Relaxed crystal structures

KFe7O11 (R-3m), relaxed in r2SCAN+U:
{"group": "R-3m", "cell": {"a": 5.859, "c": 43.423}, "sites": [["K", "6c", 0, 0, 0.2998], ["Fe", "6c", 0, 0, 0.374], ["Fe", "6c", 0, 0, 0.1519], ["Fe", "3a", 0, 0, 0], ["Fe", "6c", 0, 0, 0.0628], ["Fe", "18h", 0.5044, -0.5044, 0.1086], ["Fe", "3b", 0, 0, 0.5], ["O", "6c", 0, 0, 0.4194], ["O", "6c", 0, 0, 0.1961], ["O", "18h", 0.1547, -0.1547, 0.0303], ["O", "18h", 0.8335, -0.8335, 0.0864], ["O", "18h", 0.1769, -0.1769, 0.1387]]}

KFeO2 (I-4), relaxed in r2SCAN+U:
{"group": "I-4", "cell": {"a": 11.619, "c": 8.482}, "sites": [["Fe", "8g", 0.1562, 0.0567, 0.2608], ["Fe", "8g", 0.3541, 0.2, 0.0232], ["Fe", "2c", 0, 0.5, 0.25], ["K", "8g", 0.2092, 0.0755, 0.7251], ["K", "8g", 0.4038, 0.1919, 0.4959], ["K", "2d", 0, 0.5, 0.75], ["O", "4e", 0, 0, 0.2479], ["O", "8g", 0.2161, 0.124, 0.0739], ["O", "8g", 0.4396, 0.2345, 0.2026], ["O", "8g", 0.3222, 0.3369, 0.9219], ["O", "8g", 0.4356, 0.1082, 0.8823]]}

NaFeO2 (I-4), relaxed in r2SCAN+U:
{"group": "I-4", "cell": {"a": 11.223, "c": 7.751}, "sites": [["Fe", "8g", 0.1579, 0.0555, 0.2871], ["Fe", "8g", 0.3404, 0.1979, 0.0464], ["Fe", "2c", 0, 0.5, 0.25], ["Na", "8g", 0.1851, 0.0725, 0.7948], ["Na", "8g", 0.3877, 0.1695, 0.5012], ["Na", "2d", 0, 0.5, 0.75], ["O", "4e", 0, 0, 0.2619], ["O", "8g", 0.183, 0.1532, 0.0947], ["O", "8g", 0.4478, 0.2106, 0.2294], ["O", "8g", 0.3156, 0.3558, 0.9855], ["O", "8g", 0.389, 0.0796, 0.8871]]}

TlFeO2 (I-4), relaxed in r2SCAN+U:
{"group": "I-4", "cell": {"a": 11.857, "c": 8.491}, "sites": [["Fe", "8g", 0.1547, 0.0607, 0.2609], ["Fe", "8g", 0.3581, 0.197, 0.0212], ["Fe", "2c", 0, 0.5, 0.25], ["Tl", "8g", 0.2038, 0.0729, 0.7198], ["Tl", "8g", 0.3969, 0.1975, 0.4912], ["Tl", "2d", 0, 0.5, 0.75], ["O", "4e", 0, 0, 0.249], ["O", "8g", 0.2197, 0.1286, 0.081], ["O", "8g", 0.4421, 0.2428, 0.1993], ["O", "8g", 0.3284, 0.3342, 0.9212], ["O", "8g", 0.4397, 0.1066, 0.8878]]}

Fe2O3 (C2/c), relaxed in HSE06:
{"group": "C2/c", "cell": {"a": 8.376, "b": 8.353, "c": 13.162, "beta": 109.65}, "sites": [["Fe", "4c", 0.25, 0.25, 0], ["Fe", "8f", 0.3206, -0.0108, 0.1596], ["Fe", "8f", 0.0713, 0.2362, 0.1565], ["Fe", "4e", 0, 0.8723, 0.25], ["Fe", "8f", 0.16, 0.6136, 0.084], ["O", "8f", 0.2622, 0.0109, 0.005], ["O", "8f", 0.0121, 0.2599, 0.0041], ["O", "8f", 0.0983, 0.0059, 0.1766], ["O", "8f", 0.3223, 0.2378, 0.1628], ["O", "8f", 0.3394, 0.7503, 0.1687], ["O", "8f", 0.0753, 0.4842, 0.1743]]}
